Relaxed point defects in BaSr2O3 (P-3m1)

Each is one defect in a periodic cell, named by the atoms that it adds and removes. Nearby atoms may have rearranged, and its site needn't be the most stable one. Unless it was free, the lattice is the bulk crystal's, which may come from another functional.

Ag in place of one Sr atom (AgBa9O27Sr17, charge +3), relaxed in HSE06:
54
Lattice="-11.1942 0 0 -5.5971 -9.6944 0 -5.5971 3.2315 9.1945" pbc="T T T"
Ba -5.597 -9.681 0.004
Ba -7.438 -6.49 0.003
Ba -3.754 -6.49 0.004
Ba -5.597 -3.252 0.042
Ba -7.468 -0.011 0.041
Ba -3.726 -0.011 0.041
O -11.195 -4.323 1.58
O -5.598 -1.09 1.649
O -16.79 -7.556 1.725
O -13.051 -7.524 1.687
O -9.336 -7.524 1.686
O -14.898 -4.331 1.692
O -7.493 -4.334 1.689
O -13.039 -1.11 1.688
O -9.352 -1.113 1.687
Sr -12.996 -5.364 3.066
Sr -9.394 -5.365 3.066
Sr -11.195 -2.244 3.065
Sr -16.792 -5.414 3.16
Sr -14.933 -2.162 3.159
Sr -7.456 -2.163 3.158
Sr -13.046 1.073 3.161
Sr -9.343 1.072 3.161
Sr -5.596 1.055 3.158
O -11.194 -6.45 4.574
O -16.792 -3.278 4.633
O -13.036 -3.255 4.574
O -9.353 -3.257 4.573
O -14.895 0.004 4.634
O -7.492 0.003 4.633
O -18.316 -6.673 4.866
O -15.263 -6.671 4.865
O -11.195 0.389 4.871
Ag -16.79 -7.552 6.07
Sr -13.065 -7.544 6.068
Sr -9.321 -7.543 6.067
Sr -14.92 -4.332 6.065
Sr -11.194 -4.321 6.073
Sr -7.469 -4.333 6.065
Sr -13.047 -1.089 6.067
Sr -9.34 -1.089 6.067
Sr -5.597 -1.091 6.063
O -16.79 -5.807 7.259
O -12.711 1.265 7.266
O -9.679 1.266 7.266
O -13.102 -5.423 7.513
O -9.287 -5.421 7.515
O -11.192 -2.118 7.513
O -14.927 -2.168 7.56
O -7.458 -2.167 7.56
O -5.596 1.058 7.562
Ba -16.791 -3.256 9.19
Ba -14.917 -0.01 9.189
Ba -7.471 -0.01 9.191

Ag in place of one Sr atom (AgBa9O27Sr17, charge +1), relaxed in HSE06:
54
Lattice="-11.1942 0 0 -5.5971 -9.6944 0 -5.5971 3.2315 9.1945" pbc="T T T"
Ba -14.921 -6.497 0.013
Ba -7.463 -6.496 0.01
Ba -11.192 -6.395 0.028
Ba -9.303 -3.22 0
Ba -1.876 -3.224 0.009
Ba -11.194 -0.001 0.005
O -11.196 -4.263 1.643
O -13.097 -1.112 1.626
O -9.297 -1.113 1.624
O -16.791 -7.547 1.703
O -13.08 -7.524 1.733
O -9.306 -7.521 1.73
O -14.909 -4.339 1.68
O -7.481 -4.344 1.681
O -5.598 -1.119 1.663
Sr -13.017 -5.359 3.095
Sr -9.381 -5.353 3.09
Sr -14.937 -2.173 3.148
Sr -11.193 -2.201 3.093
Sr -7.451 -2.173 3.142
Sr -5.596 1.066 3.139
Sr -16.789 -5.446 3.187
Sr -13 0.997 3.172
Sr -9.389 0.998 3.173
O -11.195 -0.247 4.449
O -11.196 -6.461 4.579
O -16.794 -3.265 4.613
O -13.086 -3.316 4.591
O -9.303 -3.316 4.592
O -14.913 -0.002 4.622
O -7.474 -0.003 4.619
O -18.317 -6.668 4.871
O -15.256 -6.663 4.866
Sr -12.997 -1.104 6.011
Sr -9.388 -1.102 6.011
Sr -13.107 -7.555 6.057
Sr -9.281 -7.55 6.055
Sr -18.603 -4.314 6.133
Sr -14.981 -4.314 6.133
Sr -11.194 -4.339 6.068
Sr -5.598 -1.073 6.07
Ag -11.195 2.131 6.072
O -12.732 1.235 7.272
O -9.668 1.241 7.264
O -13.076 -5.44 7.513
O -9.315 -5.439 7.515
O -11.191 -2.161 7.542
O -14.881 -2.098 7.542
O -7.508 -2.096 7.54
O -5.595 1.06 7.55
O -16.792 -5.134 7.706
Ba -18.602 -6.43 9.178
Ba -14.978 -6.43 9.178
Ba -11.193 -0.016 9.188

Ag in place of one Sr atom (AgBa9O27Sr17, atomic moments summing to 1 μB), relaxed in HSE06:
54
Lattice="-11.1942 0 0 -5.5971 -9.6944 0 -5.5971 3.2315 9.1945" pbc="T T T"
Ba -14.925 -6.477 0.007
Ba -7.464 -6.479 0.006
Ba -11.194 -6.407 0.026
Ba -11.197 -0.009 0.005
O -13.087 -1.097 1.639
O -9.304 -1.098 1.632
O -16.791 -7.548 1.686
O -13.069 -7.528 1.696
O -9.321 -7.53 1.693
O -14.911 -4.325 1.67
O -11.186 -4.274 1.652
O -7.481 -4.326 1.667
O -5.601 -1.092 1.664
Sr -13.056 -5.383 3.126
Sr -9.33 -5.385 3.13
Sr -14.936 -2.164 3.129
Sr -11.194 -2.192 3.102
Sr -7.453 -2.163 3.129
Sr -5.598 1.074 3.132
Sr -16.794 -5.433 3.176
Sr -13.019 1.043 3.168
Sr -9.376 1.043 3.173
O -11.194 -0.181 4.476
O -11.2 -6.459 4.584
O -13.074 -3.276 4.585
O -9.314 -3.274 4.588
O -16.793 -3.246 4.606
O -14.921 -0.005 4.605
O -7.467 -0.004 4.603
O -18.593 -6.505 4.653
O -15.023 -6.522 4.676
Sr -13.014 -1.08 6.024
Sr -9.37 -1.074 6.03
Sr -13.108 -7.547 6.057
Sr -9.291 -7.539 6.051
Sr -18.621 -4.324 6.101
Sr -14.966 -4.327 6.101
Sr -11.194 -4.321 6.058
Sr -5.595 -1.075 6.067
Ag -11.207 2.133 6.083
O -12.923 1.144 7.402
O -13.062 -5.409 7.518
O -9.328 -5.409 7.522
O -11.195 -2.159 7.53
O -14.895 -2.115 7.531
O -7.488 -2.121 7.53
O -9.403 1.103 7.461
O -5.588 1.065 7.538
O -16.791 -5.18 7.652
Ba -18.618 -6.441 9.16
Ba -14.967 -6.447 9.154
Ba -14.911 0.009 9.193
Ba -11.193 0.001 9.171
Ba -7.476 0.011 9.185

Ag in place of one Sr atom (AgBa9O27Sr17, charge -1), relaxed in HSE06:
54
Lattice="-11.1942 0 0 -5.5971 -9.6944 0 -5.5971 3.2315 9.1945" pbc="T T T"
Ba -14.908 -6.467 0.006
Ba -7.463 -6.46 0.007
Ba -11.196 -6.432 0.017
Ba -13.053 -3.233 0.009
Ba -9.356 -3.244 0.019
Ba -11.178 -0.008 0.006
O -13.058 -7.556 1.666
O -16.782 -7.543 1.673
O -9.322 -7.548 1.652
O -14.929 -4.313 1.661
O -11.231 -4.291 1.718
O -7.451 -4.308 1.653
O -13.057 -1.068 1.66
O -9.312 -1.07 1.664
O -5.58 -1.085 1.668
Sr -13.056 -5.382 3.138
Sr -9.34 -5.379 3.133
Sr -14.916 -2.158 3.123
Sr -11.197 -2.158 3.138
Sr -7.451 -2.164 3.112
Sr -9.321 1.073 3.144
Sr -5.581 1.073 3.112
Sr -16.795 -5.43 3.181
Sr -13.017 1.107 3.186
O -7.58 -6.393 4.505
O -11.177 -0.083 4.549
O -11.196 -6.471 4.598
O -14.849 -6.432 4.552
O -16.78 -3.24 4.593
O -13.058 -3.233 4.607
O -9.319 -3.225 4.597
O -14.91 -0.001 4.594
O -7.444 -0.008 4.586
Ag -10.83 1.987 5.968
Sr -20.456 -7.548 6.056
Sr -13.046 -7.549 6.055
Sr -18.614 -4.36 6.055
Sr -14.944 -4.336 6.075
Sr -11.184 -4.309 6.058
Sr -9.317 -1.074 6.053
Sr -5.586 -1.082 6.061
Sr -13.038 -1.039 6.073
O -13.041 -5.391 7.523
O -9.314 -5.391 7.523
O -14.912 -2.16 7.516
O -11.178 -2.162 7.525
O -7.463 -2.145 7.512
O -5.604 1.078 7.512
O -16.778 -5.22 7.626
O -13.203 0.984 7.63
O -9.239 1.028 7.565
Ba -18.602 -6.493 9.101
Ba -14.94 -6.465 9.136
Ba -11.199 0.022 9.132

Ag in place of one Sr atom (AgBa9O27Sr17, charge +2, atomic moments summing to 0.9 μB), relaxed in HSE06:
54
Lattice="-11.1942 0 0 -5.5971 -9.6944 0 -5.5971 3.2315 9.1945" pbc="T T T"
Ba -16.788 -9.686 0.016
Ba -7.442 -6.487 0.015
Ba -9.365 -3.268 0.023
Ba -3.732 -0.018 0.009
Ba -5.604 -3.265 0.073
Ba -7.481 -0.009 0.067
O -13.017 -7.559 1.622
O -14.906 -4.284 1.623
O -11.174 -4.306 1.572
O -16.795 -7.556 1.722
O -9.335 -7.52 1.683
O -7.482 -4.335 1.705
O -13.033 -1.111 1.687
O -9.345 -1.099 1.704
O -5.589 -1.084 1.658
Sr -13.029 -5.382 3.083
Sr -9.378 -5.371 3.076
Sr -14.93 -2.156 3.147
Sr -11.193 -2.225 3.075
Sr -5.588 1.054 3.149
Sr -14.914 -8.549 3.189
Sr -16.712 -5.429 3.189
Sr -7.463 -2.167 3.17
Sr -13.034 1.08 3.19
O -14.737 -6.367 4.461
O -11.128 -6.451 4.579
O -16.793 -3.273 4.629
O -9.354 -3.257 4.575
O -13.006 -3.198 4.576
O -14.909 -0.005 4.621
O -7.488 -0.002 4.628
O -18.325 -6.693 4.895
O -11.218 0.386 4.9
Sr -13.091 -7.498 6.015
Sr -14.894 -4.378 6.016
Sr -9.385 -7.557 6.075
Sr -7.452 -4.367 6.065
Sr -11.184 -4.314 6.072
Sr -13.09 -1.139 6.075
Sr -9.362 -1.058 6.069
Sr -5.611 -1.098 6.066
Ag -11.203 2.136 6.088
O -16.792 -5.813 7.272
O -9.689 1.267 7.277
O -13.08 -5.412 7.532
O -9.291 -5.41 7.516
O -14.939 -2.203 7.544
O -11.185 -2.128 7.517
O -5.634 1.068 7.545
O -7.458 -2.169 7.561
O -13.245 0.956 7.632
Ba -16.784 -3.263 9.174
Ba -9.348 -3.257 9.19
Ba -7.476 0.003 9.171
